Relaxed structures: Fm-3m Al(100) on P21/c NdCuS2(011)

8 cells of Al(100) on 1 of NdCuS2(011), with [03-1] along [100]; the film is strained by +3.8% and −2.6% in the plane and −0.3% along its normal. The learned potential PET-MAD placed the film on the substrate, for up to three pairs of terminations. DFT then relaxed up to 6 Å on each side of the interface, with the rest of the substrate held and the rest of the film rigid, and the same atoms of each slab alone.

The interface (Al48Cu20Nd20S40), relaxed in r2SCAN+rVV10:
128
Lattice="6.4957 0 0 0.9399 9.8564 0 0 0 50.4" pbc="T T F"
S 3.298 4.554 7.526
S 6.71 6.351 7.489
S 2.727 9.573 7.719
Cu 5.472 4.503 7.881
Nd 3.744 1.816 8.079
Nd 4.244 7.255 8.427
Cu 0.958 8.171 8.597
S 6.366 2.645 8.709
Nd 1.401 4.886 9.824
S 5.736 9.331 9.803
Nd 0.928 0.517 10.47
S 2.229 7.507 10.548
S 2.968 2.599 10.552
Cu 5.211 3.14 10.656
S 5.269 5.597 10.932
Cu 6.498 7.543 11.242
Cu 5.609 9.747 12.219
S 5.91 1.885 12.537
S 2.44 0.02 12.848
Cu 6.061 4.312 12.803
S 1.79 4.938 12.859
Nd 3.779 7.024 12.978
Nd 3.309 2.634 13.485
S 6.38 8.014 13.67
S 4.816 4.737 14.739
Nd 0.45 0.262 14.923
Nd 0.92 5.728 15.431
S 2.91 7.814 15.55
S 1.32 2.875 15.561
Cu 5.134 8.44 15.605
S 4.346 1.011 15.871
Cu 5.591 2.968 16.182
Cu 4.664 5.146 17.146
S 5.91 7.103 17.457
Cu 6.061 9.53 17.723
S 0.85 0.3 17.779
S 2.44 5.238 17.768
Nd 2.839 2.386 17.898
Nd 3.309 7.852 18.405
S 5.44 3.376 18.59
S 3.876 0.1 19.658
Nd 6.946 5.48 19.843
Nd 6.476 1.09 20.35
S 1.97 3.176 20.469
Cu 4.194 3.802 20.525
S 1.32 8.094 20.48
S 4.346 6.229 20.791
Cu 5.591 8.187 21.102
Cu 3.724 0.508 22.066
S 4.97 2.465 22.377
Cu 5.121 4.893 22.643
S 1.5 0.601 22.687
S 0.85 5.519 22.698
Nd 2.839 7.605 22.817
Nd 2.369 3.214 23.325
S 5.44 8.595 23.509
S 3.876 5.318 24.578
Nd 6.006 0.843 24.763
Nd 6.476 6.309 25.27
S 0.38 3.456 25.4
S 1.97 8.395 25.389
Cu 4.194 9.021 25.445
S 3.406 1.592 25.711
Cu 4.636 3.564 25.997
Cu 3.726 5.727 27.058
S 4.986 7.678 27.323
Cu 4.181 0.22 27.534
S 6.381 0.882 27.659
S 1.483 5.809 27.656
Nd 1.917 2.96 27.751
Nd 2.36 8.449 28.241
S 4.557 4.004 28.438
S 2.914 0.713 29.36
Nd 6.09 6.039 29.829
Nd 5.349 1.78 30.125
S 1.2 3.679 30.426
S 3.408 6.857 30.491
Cu 3.488 4.388 30.572
S 6.953 8.794 30.592
Cu 4.011 9.139 31.198
Al 2.151 3.337 32.624
Al 4.728 4.396 32.725
Al 1.955 9.608 32.693
Al 3.342 7.171 32.795
Al 5.923 8.354 32.76
Al 3.56 0.948 32.943
Al 0.646 5.847 32.927
Al 6.129 2.064 33.101
Al 2.761 5.205 34.666
Al 1.372 7.705 34.737
Al 1.623 1.529 34.842
Al 6.721 4.011 34.838
Al 5.257 6.457 34.767
Al 5.53 0.249 34.887
Al 4.143 2.795 34.9
Al 3.911 8.944 34.878
Al 2.175 3.416 36.79
Al 4.745 4.639 36.827
Al 0.787 5.871 36.817
Al 3.303 7.047 36.778
Al 5.889 8.266 36.811
Al 1.963 9.543 36.82
Al 3.578 0.913 36.872
Al 6.134 2.149 36.851
Al 5.545 0.3 38.856
Al 1.602 1.532 38.856
Al 4.156 2.764 38.856
Al 6.709 3.996 38.856
Al 2.767 5.228 38.856
Al 5.32 6.46 38.856
Al 1.378 7.692 38.856
Al 3.931 8.925 38.856
Al 3.57 0.917 40.858
Al 6.123 2.149 40.858
Al 2.181 3.381 40.858
Al 4.734 4.613 40.858
Al 0.792 5.845 40.858
Al 3.345 7.077 40.858
Al 5.899 8.309 40.858
Al 1.956 9.541 40.858
Al 5.541 0.299 42.885
Al 1.599 1.532 42.885
Al 4.152 2.764 42.885
Al 6.706 3.996 42.885
Al 2.763 5.228 42.885
Al 5.317 6.46 42.885
Al 1.374 7.692 42.885
Al 3.928 8.924 42.885

The strained slab of Fm-3m Al(100) alone (Al48), relaxed in r2SCAN+rVV10:
48
Lattice="6.4957 0 0 0.9399 9.8564 0 0 0 24" pbc="T T F"
Al 3.576 0.912 6.978
Al 6.129 2.144 6.978
Al 2.187 3.376 6.978
Al 4.74 4.608 6.978
Al 0.798 5.84 6.978
Al 3.351 7.072 6.978
Al 5.905 8.304 6.978
Al 1.962 9.536 6.978
Al 5.547 0.296 8.978
Al 1.605 1.528 8.978
Al 4.159 2.76 8.978
Al 6.712 3.992 8.978
Al 2.769 5.224 8.978
Al 5.323 6.456 8.978
Al 1.38 7.688 8.978
Al 3.934 8.92 8.978
Al 3.577 0.912 10.973
Al 6.131 2.144 10.973
Al 2.188 3.376 10.973
Al 4.742 4.608 10.973
Al 0.799 5.84 10.973
Al 3.353 7.072 10.973
Al 5.906 8.304 10.973
Al 1.964 9.536 10.973
Al 5.549 0.296 13.008
Al 1.607 1.528 13.008
Al 4.16 2.76 13.008
Al 6.714 3.992 13.008
Al 2.771 5.224 13.008
Al 5.325 6.457 13.008
Al 1.383 7.689 13.008
Al 3.936 8.921 13.008
Al 3.574 0.913 15.01
Al 6.128 2.145 15.01
Al 2.185 3.377 15.01
Al 4.739 4.609 15.01
Al 0.796 5.841 15.01
Al 3.35 7.073 15.01
Al 5.903 8.305 15.01
Al 1.961 9.537 15.01
Al 5.546 0.295 17.037
Al 1.603 1.528 17.037
Al 4.157 2.76 17.037
Al 6.71 3.992 17.037
Al 2.768 5.224 17.037
Al 5.321 6.456 17.037
Al 1.379 7.688 17.037
Al 3.932 8.92 17.037
